Relaxed crystal structures

Ni5Si3 (Pbam), relaxed in r2SCAN:
{"group": "Pbam", "cell": {"a": 4.861, "b": 9.508, "c": 3.686}, "sites": [["Ni", "2c", 0, 0.5, 0], ["Ni", "4g", 0.0966, 0.2365, 0], ["Ni", "4h", 0.3183, 0.3966, 0.5], ["Si", "2a", 0, 0, 0], ["Si", "4h", 0.3408, 0.1445, 0.5]]}

Ni5Si3 (C2/c), relaxed in r2SCAN:
{"group": "C2/c", "cell": {"a": 10.445, "b": 6.495, "c": 6.116, "beta": 120.61}, "sites": [["Ni", "4c", 0.25, 0.25, 0], ["Ni", "8f", 0.069, 0.2507, 0.1375], ["Ni", "8f", 0.1806, 0.0912, 0.5817], ["Si", "4e", 0, 0.9033, 0.25], ["Si", "8f", 0.1465, 0.4369, 0.5546]]}

Ni5Si3 (P-1), relaxed in r2SCAN:
{"group": "P-1", "cell": {"a": 6.054, "b": 6.151, "c": 6.223, "alpha": 63.2, "beta": 63.23, "gamma": 65.15}, "sites": [["Ni", "1a", 0, 0, 0], ["Ni", "1h", 0.5, 0.5, 0.5], ["Ni", "2i", 0.0544, 0.4285, 0.723], ["Ni", "2i", 0.1679, 0.1773, 0.1575], ["Ni", "2i", 0.3875, 0.2503, 0.363], ["Ni", "2i", 0.3946, 0.7254, 0.1022], ["Si", "2i", 0.0301, 0.8149, 0.4238], ["Si", "2i", 0.2417, 0.6055, 0.8808], ["Si", "2i", 0.4271, 0.099, 0.7596]]}

Ni5Si3 (Pmmn), relaxed in r2SCAN:
{"group": "Pmmn", "origin": 2, "cell": {"a": 3.557, "b": 6.253, "c": 7.764}, "sites": [["Ni", "2a", 0.25, 0.25, 0.0892], ["Ni", "2a", 0.25, 0.25, 0.6519], ["Ni", "2b", 0.25, 0.75, 0.1209], ["Ni", "4e", 0.25, 0.0435, 0.3614], ["Si", "2b", 0.25, 0.75, 0.5399], ["Si", "4e", 0.25, 0.5134, 0.8587]]}

Co5Si3 (Pbam), relaxed in r2SCAN:
{"group": "Pbam", "cell": {"a": 4.781, "b": 9.379, "c": 3.703}, "sites": [["Co", "2a", 0, 0, 0], ["Co", "4g", 0.1105, 0.2631, 0], ["Co", "4h", 0.1767, 0.6057, 0.5], ["Si", "2c", 0, 0.5, 0], ["Si", "4h", 0.1543, 0.8581, 0.5]]}

Mg5Si3 (P63/m), relaxed in PBEsol:
{"group": "P6_3/m", "cell": {"a": 7.149, "c": 20.762}, "sites": [["Mg", "6h", 0.3825, 0.3042, 0.25], ["Mg", "12i", 0.612, 0.6937, 0.1478], ["Mg", "12i", 0.4007, 0.3137, 0.0489], ["Si", "2c", "1/3", "2/3", 0.25], ["Si", "4f", "1/3", "2/3", 0.6506], ["Si", "4f", "1/3", "2/3", 0.0503], ["Si", "4e", 0, 0, 0.1892], ["Si", "4e", 0, 0, 0.0646]]}
